Relaxed structures from a DFT study of one Sb atom on free-standing monolayer 1T-SnS2 with two S vacancies, one in each face and as close as they can be

They can include metastable forms and reference structures, such as a clean host or a free molecule. Learned potentials proposed many of the starting structures, and made any amorphous part.

A slab (S30SbSn16, net moment 1 μB), relaxed in r2SCAN+rVV10:
47
Lattice="14.6204 0 0 -7.3102 12.6617 0 0 0 17" pbc="T T F"
S 1.019 2.966 6.548
S -4.39 11.969 6.813
S 11.643 2.692 6.988
S 4.719 2.732 7.131
S -0.962 5.864 7.074
S 2.857 5.92 7.214
S 10.015 5.861 7.196
S -2.766 8.926 7.192
S 8.214 2.612 7.253
S 6.401 5.896 7.299
S 0.938 8.988 7.277
S -0.854 12.164 7.266
S 8.138 9.06 7.392
S 2.78 12.055 7.38
S 4.587 9.079 7.461
Sn 2.635 1.539 7.588
Sn 13.632 1.458 8.012
Sn 0.896 4.77 8.432
Sn 11.88 4.718 8.533
Sn -2.756 11.047 8.605
Sn 6.433 1.599 8.73
Sn 10.057 1.556 8.7
Sn 4.613 4.796 8.71
Sn 8.248 4.757 8.713
Sn -0.932 7.906 8.653
Sn 10.041 7.91 8.719
Sn 2.709 7.9 8.794
Sn 0.868 11.072 8.778
Sn 6.395 7.939 8.875
Sn -6.42 11.13 8.933
Sn 4.39 10.979 9.188
S -0.81 3.412 9.738
S 11.951 0.594 10.123
S 10.14 3.672 10.114
S -2.714 6.764 10.09
S 0.83 6.777 10.1
S 8.22 0.546 10.221
S 6.379 3.691 10.183
S 8.262 6.849 10.24
S -4.486 10.001 10.204
S -0.969 9.983 10.156
S 4.668 0.477 10.316
S 2.727 3.908 10.264
S 4.548 6.82 10.259
Sb 2.412 1.475 10.396
S 2.533 9.924 10.412
S 6.331 9.948 10.452

A slab (S30SbSn16, net moment 1 μB), relaxed in r2SCAN+rVV10:
47
Lattice="14.6204 0 0 -7.3102 12.6617 0 0 0 17" pbc="T T F"
S 4.553 2.632 6.825
S 8.24 2.632 6.806
S 0.874 2.686 6.794
S -0.923 5.79 6.781
S 2.76 5.84 6.773
S 6.397 5.822 6.805
S 10.039 5.796 6.777
S -2.76 8.971 6.78
S 0.94 8.986 6.806
S -4.554 12.08 6.795
S -0.876 12.136 6.772
S 11.954 2.566 6.873
S 4.555 9.091 6.906
S 8.197 9.072 6.871
S 2.837 12.065 6.906
Sn 0.941 4.77 8.233
Sn -0.921 7.913 8.236
Sn -2.713 11.096 8.231
Sn 2.725 1.576 8.31
Sn 6.398 1.583 8.263
Sn 10.038 1.561 8.324
Sn 8.213 4.743 8.262
Sn -2.754 4.778 8.258
Sn 4.567 4.753 8.263
Sn -4.552 7.89 8.256
Sn 2.723 7.889 8.283
Sn 6.369 7.914 8.322
Sn 0.88 11.079 8.281
Sn -0.898 1.767 8.465
Sn -6.234 11.001 8.464
Sn 4.399 10.984 8.628
S 4.656 0.49 9.74
S 6.401 3.698 9.723
S 10.058 3.72 9.73
S 2.751 3.792 9.741
S 0.898 6.848 9.716
S -2.755 6.853 9.72
S 8.248 6.853 9.729
S -0.934 10.02 9.715
S 8.192 0.514 9.751
S -0.934 3.841 9.808
S 4.54 6.841 9.751
S -4.454 9.935 9.807
S 11.818 0.502 9.856
S 2.592 9.941 9.889
S 6.341 9.985 9.854
Sb 0.873 0.504 10.228

A slab (S30SbSn16, net moment 1 μB), relaxed in r2SCAN+rVV10:
47
Lattice="14.6204 0 0 -7.3102 12.6617 0 0 0 17" pbc="T T F"
S 0.981 2.76 6.206
S 4.757 2.753 6.251
S 8.245 2.681 6.435
S 11.908 2.674 6.423
S -0.982 5.859 6.42
S 2.735 5.851 6.433
S 6.445 5.862 6.54
S 10.019 5.891 6.529
S 4.59 8.806 6.547
S -2.866 9.027 6.525
S 0.88 8.987 6.458
S -0.958 12.134 6.453
S 2.759 12.114 6.473
S -4.758 12.15 6.514
S 8.084 9.128 6.763
Sn 2.895 1.764 7.471
Sn -0.851 1.565 7.775
Sn 10.013 1.607 7.846
Sn 0.889 4.78 7.802
Sn 6.435 1.585 7.89
Sn -2.743 4.772 7.924
Sn 4.576 4.786 7.886
Sn -0.944 7.949 7.932
Sn 0.919 11.085 7.919
Sn 8.24 4.758 7.982
Sn 2.708 7.926 7.96
Sn 4.666 11.037 7.96
Sn -2.765 11.106 7.975
Sn 6.342 7.866 8.149
Sn 10.017 7.953 8.08
Sn 8.138 11.224 8.182
S 4.455 0.638 9.248
S 2.703 3.575 9.222
S -0.851 3.67 9.289
S 8.176 0.52 9.391
S 6.362 3.664 9.365
S 10.088 3.71 9.411
S 0.89 6.83 9.365
S -2.736 6.856 9.434
S -0.93 10.07 9.404
S 2.722 10.057 9.374
S 4.453 6.724 9.484
S 8.244 6.794 9.525
S -4.562 10.094 9.522
S 12.21 0.354 9.948
S 5.969 9.521 10.185
Sb 6.728 11.737 10.794

A slab (S30SbSn16, net moment 1 μB), relaxed in r2SCAN+rVV10:
47
Lattice="14.6204 0 0 -7.3102 12.6617 0 0 0 17" pbc="T T F"
Sb 6.401 11.511 6.575
S 1.043 2.675 6.896
S 4.794 2.759 6.923
S 11.854 2.596 7.038
S 8.294 2.657 7.094
S -0.946 5.803 7.104
S 2.74 5.785 7.078
S 6.472 5.958 7.148
S 0.84 8.925 7.12
S -0.948 12.1 7.117
S 2.687 12.107 7.121
S 10.09 5.898 7.211
S 4.438 8.851 7.169
S -4.605 12.145 7.216
S -2.873 8.945 7.256
S 7.863 9.702 7.441
Sn 2.965 1.698 8.16
Sn 13.733 1.451 8.388
Sn 6.464 1.585 8.542
Sn 0.931 4.675 8.467
Sn 4.612 4.794 8.516
Sn 10.063 1.538 8.578
Sn 11.926 4.655 8.563
Sn 8.25 4.769 8.56
Sn -0.897 7.887 8.619
Sn 2.682 7.857 8.621
Sn -2.78 11.122 8.647
Sn 0.882 11.063 8.567
Sn 6.278 8.014 8.705
Sn 4.522 11.056 8.721
Sn -4.384 7.832 8.929
Sn -6.456 11.28 9.555
S 2.753 3.537 9.882
S -0.829 3.57 9.942
S 8.202 0.534 10.039
S 4.527 0.632 9.973
S 6.413 3.72 9.994
S 10.075 3.69 10.023
S 0.903 6.748 10.042
S 11.798 0.531 10.094
S 4.533 6.75 10.098
S 8.209 6.941 10.057
S -0.922 10.011 10.059
S 2.652 10.003 10.07
S -2.599 6.705 10.183
S -4.391 9.933 10.331
S 6.115 9.855 10.425

A slab (S30SbSn16, net moment 1 μB), relaxed in r2SCAN+rVV10:
47
Lattice="14.6204 0 0 -7.3102 12.6617 0 0 0 17" pbc="T T F"
Sb 1.08 0.034 6.204
S -3.932 12.232 6.813
S 0.9 2.255 7.061
S -2.697 8.898 7.476
S 8.159 8.984 7.478
S -0.742 12.151 7.517
S 8.257 2.628 7.635
S 4.55 2.654 7.625
S -0.945 5.761 7.595
S 2.764 5.821 7.613
S 6.359 5.825 7.596
S 10.049 5.782 7.566
S 0.952 8.966 7.638
S 11.87 2.554 7.716
S 4.525 9.105 7.753
S 2.861 12.091 7.78
Sn 8.142 11.214 8.819
Sn -4.589 7.949 8.921
Sn -2.675 11.085 8.852
Sn 2.728 1.458 9.034
Sn 6.4 1.601 9.042
Sn -0.934 7.889 9.023
Sn 6.383 7.934 9.023
Sn 4.559 4.731 9.081
Sn 11.854 4.746 9.077
Sn 8.205 4.776 9.068
Sn 2.717 7.865 9.112
Sn 0.874 11.075 9.116
Sn 13.687 1.506 9.238
Sn 10.033 1.605 9.197
Sn 0.906 4.781 9.161
Sn 4.331 11.019 9.533
S -4.64 10.204 10.241
S 4.695 0.414 10.455
S 2.744 3.646 10.523
S 6.392 3.715 10.542
S -2.805 6.913 10.473
S 4.588 6.879 10.547
S 8.232 6.98 10.475
S -0.991 9.995 10.464
S 6.473 10.18 10.485
S 8.183 0.542 10.568
S -0.963 3.676 10.584
S 10.034 3.764 10.581
S 0.864 6.848 10.571
S 11.735 0.515 10.796
S 2.543 9.902 10.753

A slab (S30SbSn16, net moment 1 μB), relaxed in r2SCAN+rVV10:
47
Lattice="14.6204 0 0 -7.3102 12.6617 0 0 0 17" pbc="T T F"
S 0.984 2.787 6.678
S -4.286 12.061 6.681
Sn 13.737 1.065 6.929
S 4.712 2.68 6.913
S 11.742 2.695 6.974
S -0.9 5.785 7.013
S 2.787 5.832 6.994
S 10.052 5.814 7.039
S -2.688 8.915 6.974
S 8.188 8.936 7.005
S -0.732 12.111 6.998
S 8.274 2.619 7.067
S 6.421 5.845 7.069
S 0.987 8.973 7.09
S 4.572 9.072 7.225
S 2.987 12.068 7.281
Sn 2.844 1.549 8.13
Sn -6.296 11.17 8.251
Sn 0.938 4.688 8.393
Sn -2.684 11.072 8.351
Sn 6.443 1.57 8.476
Sn -2.731 4.741 8.482
Sn 4.593 4.736 8.473
Sn 8.23 4.766 8.516
Sn -4.553 7.936 8.463
Sn -0.897 7.888 8.491
Sn 10.087 1.607 8.581
Sn 2.74 7.833 8.555
Sn 6.415 7.944 8.589
Sn 0.91 11.05 8.588
Sn 4.416 10.922 9.018
S 4.602 0.488 9.832
Sb -0.543 1.301 9.843
S 2.73 3.634 9.834
S -4.549 10.098 9.825
S 0.905 6.755 9.943
S -2.744 6.853 9.944
S -0.966 10.01 9.944
S 8.243 0.527 10.009
S 6.408 3.677 9.954
S 10.06 3.728 9.991
S -0.897 3.751 10.043
S 4.577 6.797 10.001
S 8.269 6.886 9.987
S 6.366 10.008 10.131
S 2.562 9.89 10.212
S 11.753 0.515 10.322

A slab (S30SbSn16, net moment 1 μB), relaxed in r2SCAN+rVV10:
47
Lattice="14.6204 0 0 -7.3102 12.6617 0 0 0 17" pbc="T T F"
S 0.996 2.904 6.732
S -4.402 12.072 6.684
Sb 7.909 11.261 6.944
S 4.638 2.719 6.995
S 11.738 2.658 7.001
S -0.955 5.865 7.023
S 8.2 8.792 6.974
S 8.228 2.642 7.126
S 10.024 5.821 7.108
S 6.384 5.872 7.139
S 2.792 5.959 7.055
S -2.757 8.97 7.084
S 0.933 9.015 7.143
S -0.907 12.147 7.063
S 4.613 9.207 7.325
S 2.803 12.077 7.273
Sn -0.866 1.59 8.16
Sn 2.733 1.682 8.258
Sn 0.909 4.781 8.398
Sn 6.373 1.603 8.539
Sn 11.878 4.739 8.505
Sn 4.559 4.793 8.541
Sn -2.794 11.096 8.496
Sn 10.052 1.579 8.631
Sn 8.214 4.751 8.581
Sn -4.571 7.928 8.58
Sn -0.939 7.923 8.552
Sn 2.695 7.918 8.64
Sn 0.826 11.107 8.608
Sn 6.396 7.953 8.668
Sn 4.342 11.019 9.084
S -0.865 3.579 9.813
Sn -6.471 11.699 9.831
S 4.509 0.533 9.913
S 2.696 3.733 9.902
S 6.364 3.713 10.019
S 10.071 3.715 10.034
S -2.747 6.821 10.011
S 0.855 6.796 9.997
S -4.529 10.019 10.047
S -1.001 10.046 10.013
S 8.157 0.56 10.053
S 4.546 6.867 10.074
S 8.231 6.864 10.058
S 11.826 0.528 10.159
S 2.51 9.929 10.263
S 6.303 9.96 10.316
